Relaxed structures from a DFT study of Al(CH3)3 adsorbed on Al-terminated RuAl(100) precovered with 1.2 (EtCp) per nm²

They can include metastable forms and reference structures, such as a clean host or a free molecule. Learned potentials proposed many of the starting structures, and made any amorphous part.

A slab (Al73C17H27Ru54), relaxed in rev-vdW-DF2 with the first 72 atoms held:
171
Lattice="12.6974 0 0 0 12.6974 0 0 0 30" pbc="T T F"
Al 0 0 6
Al 4.233 0 6
Al 8.465 0 6
Al 2.116 2.116 6
Al 6.349 2.116 6
Al 10.581 2.116 6
Al 0 4.233 6
Al 4.233 4.233 6
Al 8.465 4.233 6
Al 2.116 6.349 6
Al 6.349 6.349 6
Al 10.581 6.349 6
Al 0 8.465 6
Al 4.233 8.465 6
Al 8.465 8.465 6
Al 2.116 10.581 6
Al 6.349 10.581 6
Al 10.581 10.581 6
Ru 2.116 0 7.496
Ru 6.349 0 7.496
Ru 10.581 0 7.496
Ru 0 2.116 7.496
Ru 4.233 2.116 7.496
Ru 8.465 2.116 7.496
Ru 2.116 4.233 7.496
Ru 6.349 4.233 7.496
Ru 10.581 4.233 7.496
Ru 0 6.349 7.496
Ru 4.233 6.349 7.496
Ru 8.465 6.349 7.496
Ru 2.116 8.465 7.496
Ru 6.349 8.465 7.496
Ru 10.581 8.465 7.496
Ru 0 10.581 7.496
Ru 4.233 10.581 7.496
Ru 8.465 10.581 7.496
Al 0 0 8.993
Al 4.233 0 8.993
Al 8.465 0 8.993
Al 2.116 2.116 8.993
Al 6.349 2.116 8.993
Al 10.581 2.116 8.993
Al 0 4.233 8.993
Al 4.233 4.233 8.993
Al 8.465 4.233 8.993
Al 2.116 6.349 8.993
Al 6.349 6.349 8.993
Al 10.581 6.349 8.993
Al 0 8.465 8.993
Al 4.233 8.465 8.993
Al 8.465 8.465 8.993
Al 2.116 10.581 8.993
Al 6.349 10.581 8.993
Al 10.581 10.581 8.993
Ru 2.116 0 10.489
Ru 6.349 0 10.489
Ru 10.581 0 10.489
Ru 0 2.116 10.489
Ru 4.233 2.116 10.489
Ru 8.465 2.116 10.489
Ru 2.116 4.233 10.489
Ru 6.349 4.233 10.489
Ru 10.581 4.233 10.489
Ru 0 6.349 10.489
Ru 4.233 6.349 10.489
Ru 8.465 6.349 10.489
Ru 2.116 8.465 10.489
Ru 6.349 8.465 10.489
Ru 10.581 8.465 10.489
Ru 0 10.581 10.489
Ru 4.233 10.581 10.489
Ru 8.465 10.581 10.489
Al 2.129 6.351 11.948
Al 4.234 8.471 11.948
Al 4.237 0.025 12.001
Al 8.457 0.022 11.961
Al 2.141 2.112 11.98
Al 6.322 2.11 11.998
Al 10.578 2.112 11.958
Al 4.236 4.205 11.974
Al 8.466 4.237 11.967
Al 12.692 4.211 11.951
Al 6.349 6.34 11.964
Al 10.555 6.343 11.953
Al 8.464 8.445 11.96
Al 0.002 8.489 11.965
Al 2.115 10.588 11.971
Al 6.337 10.594 11.967
Al 10.614 10.585 11.961
Al 0.001 12.69 11.976
Ru 12.693 6.344 13.394
Ru 8.486 10.579 13.393
Ru 2.132 0.001 13.54
Ru 8.467 2.099 13.521
Ru 12.678 2.143 13.521
Ru 6.344 4.221 13.533
Ru 2.086 4.267 13.485
Ru 10.615 4.258 13.527
Ru 4.198 6.37 13.506
Ru 8.48 6.383 13.539
Ru 2.104 8.434 13.495
Ru 6.369 8.48 13.493
Ru 10.58 8.461 13.475
Ru 4.272 10.575 13.524
Ru 6.36 12.688 13.546
Ru 10.557 12.665 13.54
Ru 12.669 10.547 13.563
Ru 4.246 2.095 13.826
Al 8.49 4.251 14.73
Al 6.341 6.369 14.747
Al 2.115 10.539 14.738
Al 10.57 2.115 14.753
Al 2.021 2.167 14.772
Al 4.184 4.33 14.758
Al 4.237 8.475 14.755
Al 12.692 12.69 14.755
Al 6.47 2.104 14.916
Al 10.627 6.392 14.862
Al 12.688 8.396 14.943
Al 4.262 12.555 14.932
Al 8.451 12.628 14.892
Al 0.018 4.313 14.975
Al 2.042 6.361 14.995
Al 8.481 8.51 14.965
Al 10.529 10.513 14.951
Al 6.459 10.56 14.954
Al 4.387 1.916 16.502
C 1.107 6.367 16.832
C 0.098 7.565 16.847
C 8.486 9.394 16.814
C 7.333 10.46 16.846
H 7.368 2.292 16.937
C 0.202 5.105 16.937
C 9.781 10.233 16.944
H 4.465 11.564 16.95
H 10.334 3.858 17.142
H 11.182 0.008 17.216
C 6.304 2.4 17.219
C 11.482 6.955 17.185
C 8.024 11.751 17.179
C 4.144 12.598 17.174
C 11.57 5.583 17.326
H 8.715 5.824 17.398
C 9.388 11.56 17.369
H 6.186 3.459 17.502
H 10.602 7.536 17.474
H 0.381 8.375 17.543
H 10.624 9.787 17.492
H 3.098 12.536 17.511
H 7.489 12.632 17.54
H 9.382 1.736 17.586
H 0.595 4.289 17.563
H 6.552 10.215 17.589
H 2.138 2.55 17.7
H 3.218 3.95 17.709
H 1.799 6.426 17.692
H 8.387 8.688 17.66
C 3.197 2.851 17.794
C 10.514 4.673 17.872
C 10.372 12.527 17.954
H 4.768 0.152 18.051
H 6.224 1.786 18.134
C 9.19 5.327 18.261
C 9.806 1.162 18.427
H 8.484 4.575 18.646
H 3.51 2.591 18.821
H 10.953 4.167 18.753
H 10.868 12.009 18.795
H 10.592 1.778 18.886
H 9.333 6.088 19.042
H 9.007 1.019 19.169

A slab (Al73C17H27Ru54), relaxed in rev-vdW-DF2 with the first 72 atoms held:
171
Lattice="12.6974 0 0 0 12.6974 0 0 0 30" pbc="T T F"
Al 0 0 6
Al 4.233 0 6
Al 8.465 0 6
Al 2.116 2.116 6
Al 6.349 2.116 6
Al 10.581 2.116 6
Al 0 4.233 6
Al 4.233 4.233 6
Al 8.465 4.233 6
Al 2.116 6.349 6
Al 6.349 6.349 6
Al 10.581 6.349 6
Al 0 8.465 6
Al 4.233 8.465 6
Al 8.465 8.465 6
Al 2.116 10.581 6
Al 6.349 10.581 6
Al 10.581 10.581 6
Ru 2.116 0 7.496
Ru 6.349 0 7.496
Ru 10.581 0 7.496
Ru 0 2.116 7.496
Ru 4.233 2.116 7.496
Ru 8.465 2.116 7.496
Ru 2.116 4.233 7.496
Ru 6.349 4.233 7.496
Ru 10.581 4.233 7.496
Ru 0 6.349 7.496
Ru 4.233 6.349 7.496
Ru 8.465 6.349 7.496
Ru 2.116 8.465 7.496
Ru 6.349 8.465 7.496
Ru 10.581 8.465 7.496
Ru 0 10.581 7.496
Ru 4.233 10.581 7.496
Ru 8.465 10.581 7.496
Al 0 0 8.993
Al 4.233 0 8.993
Al 8.465 0 8.993
Al 2.116 2.116 8.993
Al 6.349 2.116 8.993
Al 10.581 2.116 8.993
Al 0 4.233 8.993
Al 4.233 4.233 8.993
Al 8.465 4.233 8.993
Al 2.116 6.349 8.993
Al 6.349 6.349 8.993
Al 10.581 6.349 8.993
Al 0 8.465 8.993
Al 4.233 8.465 8.993
Al 8.465 8.465 8.993
Al 2.116 10.581 8.993
Al 6.349 10.581 8.993
Al 10.581 10.581 8.993
Ru 2.116 0 10.489
Ru 6.349 0 10.489
Ru 10.581 0 10.489
Ru 0 2.116 10.489
Ru 4.233 2.116 10.489
Ru 8.465 2.116 10.489
Ru 2.116 4.233 10.489
Ru 6.349 4.233 10.489
Ru 10.581 4.233 10.489
Ru 0 6.349 10.489
Ru 4.233 6.349 10.489
Ru 8.465 6.349 10.489
Ru 2.116 8.465 10.489
Ru 6.349 8.465 10.489
Ru 10.581 8.465 10.489
Ru 0 10.581 10.489
Ru 4.233 10.581 10.489
Ru 8.465 10.581 10.489
Al 2.113 6.375 11.949
Al 10.578 10.556 11.944
Al 0.038 0.003 11.958
Al 8.434 0.004 11.965
Al 2.117 2.092 11.97
Al 6.346 2.107 11.966
Al 10.581 2.142 11.963
Al 4.25 4.222 11.95
Al 8.464 4.234 11.968
Al 12.664 4.236 11.959
Al 10.588 6.342 11.971
Al 6.355 6.35 11.952
Al 0 8.461 11.957
Al 4.231 8.491 11.975
Al 8.467 8.464 11.952
Al 2.141 10.593 11.994
Al 6.319 10.592 11.998
Al 4.238 12.668 12.02
Ru 2.108 4.248 13.39
Ru 10.588 12.69 13.385
Ru 4.212 2.144 13.504
Ru 8.486 2.097 13.492
Ru 12.691 2.12 13.485
Ru 6.314 4.239 13.535
Ru 0.032 6.322 13.532
Ru 4.218 6.3 13.487
Ru 8.464 6.344 13.522
Ru 2.113 8.439 13.513
Ru 6.351 8.477 13.505
Ru 10.587 8.49 13.528
Ru 8.49 10.608 13.491
Ru 12.645 10.607 13.509
Ru 2.114 0.041 13.568
Ru 10.595 4.201 13.567
Ru 6.37 12.684 13.565
Ru 4.26 10.592 13.846
Al 6.358 2.113 14.747
Al 10.602 6.35 14.746
Al 8.476 8.483 14.741
Al 2.006 10.583 14.746
Al 8.453 4.197 14.757
Al 6.328 6.361 14.761
Al 4.224 8.343 14.76
Al 0.005 8.462 14.751
Al 12.657 0.041 14.867
Al 4.231 0.148 14.921
Al 0.045 4.197 14.889
Al 2.144 6.289 14.949
Al 6.52 10.578 14.932
Al 8.539 0.027 14.973
Al 10.594 2.042 14.953
Al 2.082 2.208 14.951
Al 4.155 4.206 14.994
Al 10.541 10.649 14.956
Al 4.463 10.745 16.494
C 9.466 0.005 16.822
C 10.516 1.175 16.841
C 2.116 3.101 16.833
C 3.209 4.233 16.826
H 4.073 1.052 16.884
C 10.322 11.413 16.942
C 2.397 5.544 16.957
H 7.501 10.857 17.002
C 11.818 0.501 17.145
C 0.822 3.829 17.106
H 12.664 7.011 17.16
H 0.106 10.022 17.192
C 6.492 10.433 17.151
C 4.119 12.694 17.216
C 1.051 5.185 17.338
C 11.663 11.831 17.318
H 10.891 5.179 17.378
H 6.611 9.367 17.402
H 0.027 1.031 17.457
H 12.617 3.32 17.46
H 2.856 6.379 17.506
H 9.895 10.582 17.524
H 10.27 1.957 17.582
H 2.307 2.342 17.614
H 8.771 0.096 17.678
H 3.9 4.118 17.681
H 2.478 9.427 17.655
H 3.147 12.538 17.716
H 3.986 8.511 17.753
C 3.565 9.533 17.799
H 0.996 11.413 17.842
C 0.071 6.178 17.888
C 0.015 10.907 17.854
H 4.912 0.018 17.984
H 6.16 10.947 18.071
C 11.389 5.636 18.251
H 10.74 6.441 18.625
H 0.542 6.641 18.775
H 3.735 9.896 18.829
H 11.454 4.862 19.03
H 11.448 9.867 19.304
C 12.395 10.426 19.277
H 0.497 9.765 19.645
H 12.305 11.277 19.968

A slab (Al73C17H27Ru54), relaxed in rev-vdW-DF2 with the first 72 atoms held:
171
Lattice="12.6974 0 0 0 12.6974 0 0 0 30" pbc="T T F"
Al 0 0 6
Al 4.233 0 6
Al 8.465 0 6
Al 2.116 2.116 6
Al 6.349 2.116 6
Al 10.581 2.116 6
Al 0 4.233 6
Al 4.233 4.233 6
Al 8.465 4.233 6
Al 2.116 6.349 6
Al 6.349 6.349 6
Al 10.581 6.349 6
Al 0 8.465 6
Al 4.233 8.465 6
Al 8.465 8.465 6
Al 2.116 10.581 6
Al 6.349 10.581 6
Al 10.581 10.581 6
Ru 2.116 0 7.496
Ru 6.349 0 7.496
Ru 10.581 0 7.496
Ru 0 2.116 7.496
Ru 4.233 2.116 7.496
Ru 8.465 2.116 7.496
Ru 2.116 4.233 7.496
Ru 6.349 4.233 7.496
Ru 10.581 4.233 7.496
Ru 0 6.349 7.496
Ru 4.233 6.349 7.496
Ru 8.465 6.349 7.496
Ru 2.116 8.465 7.496
Ru 6.349 8.465 7.496
Ru 10.581 8.465 7.496
Ru 0 10.581 7.496
Ru 4.233 10.581 7.496
Ru 8.465 10.581 7.496
Al 0 0 8.993
Al 4.233 0 8.993
Al 8.465 0 8.993
Al 2.116 2.116 8.993
Al 6.349 2.116 8.993
Al 10.581 2.116 8.993
Al 0 4.233 8.993
Al 4.233 4.233 8.993
Al 8.465 4.233 8.993
Al 2.116 6.349 8.993
Al 6.349 6.349 8.993
Al 10.581 6.349 8.993
Al 0 8.465 8.993
Al 4.233 8.465 8.993
Al 8.465 8.465 8.993
Al 2.116 10.581 8.993
Al 6.349 10.581 8.993
Al 10.581 10.581 8.993
Ru 2.116 0 10.489
Ru 6.349 0 10.489
Ru 10.581 0 10.489
Ru 0 2.116 10.489
Ru 4.233 2.116 10.489
Ru 8.465 2.116 10.489
Ru 2.116 4.233 10.489
Ru 6.349 4.233 10.489
Ru 10.581 4.233 10.489
Ru 0 6.349 10.489
Ru 4.233 6.349 10.489
Ru 8.465 6.349 10.489
Ru 2.116 8.465 10.489
Ru 6.349 8.465 10.489
Ru 10.581 8.465 10.489
Ru 0 10.581 10.489
Ru 4.233 10.581 10.489
Ru 8.465 10.581 10.489
Al 4.242 0.005 11.963
Al 8.465 0.029 11.965
Al 2.127 2.117 11.961
Al 6.344 2.11 11.972
Al 10.569 2.116 11.958
Al 0.002 4.241 11.951
Al 4.234 4.226 11.957
Al 8.465 4.235 11.973
Al 2.113 6.346 11.957
Al 6.356 6.348 11.96
Al 10.576 6.351 11.964
Al 8.466 8.446 11.968
Al 0.001 8.471 11.968
Al 4.234 8.466 11.958
Al 2.107 10.579 11.97
Al 6.326 10.581 11.957
Al 10.603 10.576 11.967
Al 0.003 12.685 11.957
Ru 8.462 10.592 13.405
Ru 2.114 0.012 13.512
Ru 0.014 2.117 13.473
Ru 2.124 4.215 13.531
Ru 6.343 4.233 13.531
Ru 10.585 4.234 13.532
Ru 0.001 6.338 13.53
Ru 4.233 6.344 13.511
Ru 2.116 8.461 13.54
Ru 6.371 8.481 13.519
Ru 10.56 8.491 13.517
Ru 4.247 10.576 13.53
Ru 6.379 12.669 13.537
Ru 10.572 12.669 13.502
Ru 4.203 2.123 13.555
Ru 8.467 2.094 13.563
Ru 8.463 6.383 13.562
Ru 12.667 10.595 13.571
Al 12.678 0.038 14.797
Al 6.335 2.095 14.768
Al 10.618 2.082 14.753
Al 0.007 4.195 14.781
Al 4.231 4.236 14.804
Al 8.465 4.237 14.769
Al 2.12 6.332 14.771
Al 6.345 6.37 14.776
Al 10.582 6.379 14.774
Al 4.258 8.46 14.766
Al 12.667 8.466 14.772
Al 2.114 10.6 14.761
Al 4.243 12.694 14.752
Al 2.058 2.099 14.928
Al 6.404 10.569 14.895
Al 8.475 8.554 14.984
Al 10.516 10.583 15.008
Al 8.505 12.64 14.967
C 9.583 10.603 16.84
C 8.525 9.441 16.86
C 8.729 11.895 16.953
C 1.795 2.058 17.116
H 6.291 0.61 17.2
H 2.883 2.023 17.244
H 1.23 4.266 17.16
H 3.758 4.696 17.228
C 7.223 10.122 17.169
C 0.973 0.931 17.442
H 9.587 2.504 17.446
C 0.988 3.234 17.44
H 4.52 11.467 17.365
C 7.392 11.488 17.355
H 9.162 0.031 17.528
H 11.152 4.521 17.488
H 6.335 9.578 17.505
H 1.321 12.595 17.485
H 8.76 8.663 17.609
H 10.275 10.515 17.698
C 12.401 1.381 17.822
C 12.393 2.803 17.821
C 6.393 12.459 17.91
H 4.587 3.302 17.992
H 11.568 0.74 18.111
C 11.252 3.698 18.221
C 4.023 4.227 18.202
C 5.013 11.903 18.252
C 9.907 2.993 18.383
H 4.36 12.695 18.648
H 9.122 3.711 18.665
H 4.724 4.929 18.688
H 1.261 6.284 18.747
H 6.849 0.209 18.813
H 5.076 11.11 19.012
H 9.948 2.219 19.164
H 11.519 4.191 19.172
Al 2.341 3.959 19.266
C 1.417 5.672 19.654
H 0.437 5.56 20.144
H 2.766 1.559 20.189
H 2.038 6.281 20.335
C 2.252 2.465 20.55
H 1.213 2.178 20.78
H 2.724 2.743 21.507

A slab (Al73C17H27Ru54), relaxed in rev-vdW-DF2 with the first 72 atoms held:
171
Lattice="12.6974 0 0 0 12.6974 0 0 0 30" pbc="T T F"
Al 0 0 6
Al 4.232 0 6
Al 8.465 0 6
Al 2.116 2.116 6
Al 6.349 2.116 6
Al 10.581 2.116 6
Al 0 4.232 6
Al 4.232 4.232 6
Al 8.465 4.232 6
Al 2.116 6.349 6
Al 6.349 6.349 6
Al 10.581 6.349 6
Al 0 8.465 6
Al 4.232 8.465 6
Al 8.465 8.465 6
Al 2.116 10.581 6
Al 6.349 10.581 6
Al 10.581 10.581 6
Ru 2.116 0 7.496
Ru 6.349 0 7.496
Ru 10.581 0 7.496
Ru 0 2.116 7.496
Ru 4.232 2.116 7.496
Ru 8.465 2.116 7.496
Ru 2.116 4.232 7.496
Ru 6.349 4.232 7.496
Ru 10.581 4.232 7.496
Ru 0 6.349 7.496
Ru 4.232 6.349 7.496
Ru 8.465 6.349 7.496
Ru 2.116 8.465 7.496
Ru 6.349 8.465 7.496
Ru 10.581 8.465 7.496
Ru 0 10.581 7.496
Ru 4.232 10.581 7.496
Ru 8.465 10.581 7.496
Al 0 0 8.993
Al 4.232 0 8.993
Al 8.465 0 8.993
Al 2.116 2.116 8.993
Al 6.349 2.116 8.993
Al 10.581 2.116 8.993
Al 0 4.232 8.993
Al 4.232 4.232 8.993
Al 8.465 4.232 8.993
Al 2.116 6.349 8.993
Al 6.349 6.349 8.993
Al 10.581 6.349 8.993
Al 0 8.465 8.993
Al 4.232 8.465 8.993
Al 8.465 8.465 8.993
Al 2.116 10.581 8.993
Al 6.349 10.581 8.993
Al 10.581 10.581 8.993
Ru 2.116 0 10.489
Ru 6.349 0 10.489
Ru 10.581 0 10.489
Ru 0 2.116 10.489
Ru 4.232 2.116 10.489
Ru 8.465 2.116 10.489
Ru 2.116 4.232 10.489
Ru 6.349 4.232 10.489
Ru 10.581 4.232 10.489
Ru 0 6.349 10.489
Ru 4.232 6.349 10.489
Ru 8.465 6.349 10.489
Ru 2.116 8.465 10.489
Ru 6.349 8.465 10.489
Ru 10.581 8.465 10.489
Ru 0 10.581 10.489
Ru 4.232 10.581 10.489
Ru 8.465 10.581 10.489
Al 0.002 4.24 11.945
Al 4.231 0.001 11.958
Al 8.472 0.005 11.959
Al 2.127 2.115 11.951
Al 6.348 2.115 11.963
Al 10.57 2.105 11.956
Al 4.235 4.228 11.955
Al 8.462 4.238 11.96
Al 2.115 6.35 11.953
Al 6.353 6.349 11.957
Al 10.578 6.352 11.957
Al 4.236 8.466 11.957
Al 8.462 8.456 11.965
Al 12.696 8.482 11.971
Al 2.103 10.577 11.969
Al 6.347 10.578 11.955
Al 10.598 10.584 11.971
Al 12.694 12.679 11.969
Ru 2.102 -0.001 13.511
Ru 0.003 2.105 13.466
Ru 2.12 4.229 13.523
Ru 6.347 4.232 13.528
Ru 10.581 4.225 13.511
Ru 0.004 6.346 13.528
Ru 4.231 6.346 13.52
Ru 2.121 8.464 13.533
Ru 6.363 8.464 13.535
Ru 10.563 8.48 13.518
Ru 4.244 10.577 13.535
Ru 8.481 10.559 13.492
Ru 6.349 12.693 13.528
Ru 10.6 12.684 13.544
Ru 4.218 2.116 13.551
Ru 8.476 2.121 13.551
Ru 8.464 6.372 13.552
Ru 12.668 10.615 13.612
Al 0.001 4.195 14.746
Al 8.48 12.67 14.744
Al 2.068 2.108 14.798
Al 6.348 2.111 14.775
Al 10.629 2.103 14.796
Al 4.228 4.232 14.785
Al 8.472 4.25 14.773
Al 2.117 6.341 14.778
Al 6.344 6.352 14.775
Al 10.584 6.351 14.752
Al 4.25 8.461 14.775
Al 12.683 8.473 14.762
Al 2.116 10.594 14.775
Al 6.397 10.578 14.785
Al 4.216 12.692 14.767
Al 0.004 0.071 14.947
Al 8.46 8.498 14.943
Al 10.52 10.586 14.915
H 8.403 0.399 17.065
C 0.082 0.468 17.162
H 2.269 0.977 17.247
H 10.725 8.479 17.227
C 8.497 8.731 17.18
C 1.234 1.32 17.279
H 11.226 4.545 17.254
C 9.864 9.143 17.262
H 8.165 7.711 17.391
C 9.906 10.539 17.429
H 0.124 12.099 17.409
C 11.638 1.298 17.465
H 9.245 2.993 17.535
C 7.705 9.912 17.458
H 6.035 12.339 17.517
H 10.62 0.929 17.581
C 0.793 2.626 17.588
H 1.413 3.525 17.613
H 6.623 9.914 17.598
C 8.552 11.005 17.606
C 12.055 2.612 17.696
H 10.802 11.118 17.659
C 8.174 12.418 17.928
C 11.209 3.796 18.072
C 6.72 12.632 18.33
C 9.757 3.455 18.398
H 3.861 2.998 18.476
H 6.525 0.991 18.56
H 8.841 0.093 18.728
H 9.196 4.36 18.673
H 4.048 1.268 18.844
H 11.679 4.297 18.934
H 9.694 2.748 19.24
H 6.465 12.037 19.22
C 3.688 2.228 19.251
Al 1.792 2.143 19.845
H 1.532 12.242 19.975
H 4.353 2.485 20.094
H 1.239 4.703 20.094
H 12.658 0.337 20.226
C 1.04 0.415 20.439
C 1.077 3.788 20.688
H 0.004 3.727 20.927
H 1.152 0.306 21.532
H 1.602 3.946 21.647

A slab (Al73C17H27Ru54), relaxed in rev-vdW-DF2 with the first 72 atoms held:
171
Lattice="12.6974 0 0 0 12.6974 0 0 0 32.5" pbc="T T F"
Al 0 0 6
Al 4.233 0 6
Al 8.465 0 6
Al 2.116 2.116 6
Al 6.349 2.116 6
Al 10.581 2.116 6
Al 0 4.233 6
Al 4.233 4.233 6
Al 8.465 4.233 6
Al 2.116 6.349 6
Al 6.349 6.349 6
Al 10.581 6.349 6
Al 0 8.465 6
Al 4.233 8.465 6
Al 8.465 8.465 6
Al 2.116 10.581 6
Al 6.349 10.581 6
Al 10.581 10.581 6
Ru 2.116 0 7.496
Ru 6.349 0 7.496
Ru 10.581 0 7.496
Ru 0 2.116 7.496
Ru 4.233 2.116 7.496
Ru 8.465 2.116 7.496
Ru 2.116 4.233 7.496
Ru 6.349 4.233 7.496
Ru 10.581 4.233 7.496
Ru 0 6.349 7.496
Ru 4.233 6.349 7.496
Ru 8.465 6.349 7.496
Ru 2.116 8.465 7.496
Ru 6.349 8.465 7.496
Ru 10.581 8.465 7.496
Ru 0 10.581 7.496
Ru 4.233 10.581 7.496
Ru 8.465 10.581 7.496
Al 0 0 8.993
Al 4.233 0 8.993
Al 8.465 0 8.993
Al 2.116 2.116 8.993
Al 6.349 2.116 8.993
Al 10.581 2.116 8.993
Al 0 4.233 8.993
Al 4.233 4.233 8.993
Al 8.465 4.233 8.993
Al 2.116 6.349 8.993
Al 6.349 6.349 8.993
Al 10.581 6.349 8.993
Al 0 8.465 8.993
Al 4.233 8.465 8.993
Al 8.465 8.465 8.993
Al 2.116 10.581 8.993
Al 6.349 10.581 8.993
Al 10.581 10.581 8.993
Ru 2.116 0 10.489
Ru 6.349 0 10.489
Ru 10.581 0 10.489
Ru 0 2.116 10.489
Ru 4.233 2.116 10.489
Ru 8.465 2.116 10.489
Ru 2.116 4.233 10.489
Ru 6.349 4.233 10.489
Ru 10.581 4.233 10.489
Ru 0 6.349 10.489
Ru 4.233 6.349 10.489
Ru 8.465 6.349 10.489
Ru 2.116 8.465 10.489
Ru 6.349 8.465 10.489
Ru 10.581 8.465 10.489
Ru 0 10.581 10.489
Ru 4.233 10.581 10.489
Ru 8.465 10.581 10.489
Al 4.209 0.002 11.971
Al 8.492 -0.001 11.959
Al 2.116 2.116 11.976
Al 6.347 2.135 11.961
Al 10.581 2.11 11.959
Al 0.006 4.231 11.957
Al 4.232 4.234 11.965
Al 8.459 4.236 11.957
Al 2.117 6.332 11.963
Al 6.35 6.347 11.974
Al 10.581 6.354 11.958
Al 4.254 8.462 11.969
Al 8.458 8.469 11.976
Al 12.672 8.466 11.957
Al 2.113 10.612 11.966
Al 6.354 10.55 11.961
Al 10.582 10.582 11.968
Al 0.006 12.693 11.977
Ru 2.111 8.475 13.401
Ru 6.358 12.692 13.396
Ru 10.558 0.001 13.546
Ru 0 2.119 13.538
Ru 4.26 2.099 13.511
Ru 8.438 2.099 13.512
Ru 6.351 4.197 13.545
Ru 10.582 4.233 13.507
Ru 2.114 4.268 13.549
Ru 8.465 6.345 13.542
Ru 0.023 6.367 13.519
Ru 4.21 6.37 13.512
Ru 10.598 8.464 13.54
Ru 0.028 10.553 13.537
Ru 4.234 10.578 13.484
Ru 8.44 10.612 13.534
Ru 6.314 8.48 13.568
Ru 2.151 12.674 13.576
Al 2.153 2.12 14.763
Al 10.552 2.118 14.767
Al 4.233 4.234 14.764
Al 8.465 4.203 14.773
Al 0 4.257 14.774
Al 6.314 6.34 14.765
Al 10.606 6.348 14.769
Al 8.455 8.49 14.759
Al 10.582 10.582 14.76
Al 0.006 12.675 14.762
Al 0.06 8.451 14.911
Al 2.169 10.529 14.942
Al 6.308 10.63 14.889
Al 8.4 0.022 14.963
Al 6.337 2.037 15.006
Al 2.134 6.437 14.984
Al 4.165 8.485 14.986
Al 4.309 12.679 14.961
C 5.189 0.026 16.842
C 6.346 1.092 16.837
C 3.247 8.495 16.835
C 2.177 7.34 16.851
C 7.641 0.25 16.957
C 2.415 9.788 16.975
C 0.869 8.047 17.111
C 5.884 11.417 17.115
C 1.075 9.41 17.332
H 9.159 10.634 17.336
C 7.248 11.6 17.315
H 5.359 10.512 17.442
H 0.118 11.331 17.386
H 8.483 0.686 17.516
H 12.672 7.529 17.477
H 2.858 10.654 17.489
H 4.414 0.246 17.599
H 2.388 6.584 17.629
H 6.247 1.784 17.693
H 3.956 8.387 17.677
H 7.796 9.561 17.698
H 11.734 9.963 17.719
C 0.055 10.353 17.899
C 8.192 10.576 17.87
C 0.268 10.565 19.408
C 8.438 10.785 19.372
H 1.261 10.99 19.613
H 8.868 11.776 19.567
H 9.136 10.027 19.759
H 12.205 11.257 19.804
H 0.194 9.606 19.945
H 7.5 10.707 19.938
H 10.948 8.582 21.701
H 10.138 12.028 21.902
H 11.54 0.364 22.281
H 1.747 11.508 22.62
C 10.958 12.191 22.62
C 11.18 8.818 22.755
Al 12.05 10.577 22.874
H 11.8 7.994 23.138
H 1.825 9.805 23.132
H 10.216 8.794 23.288
C 1.271 10.747 23.258
H 10.478 12.484 23.571
H 1.432 11.077 24.299
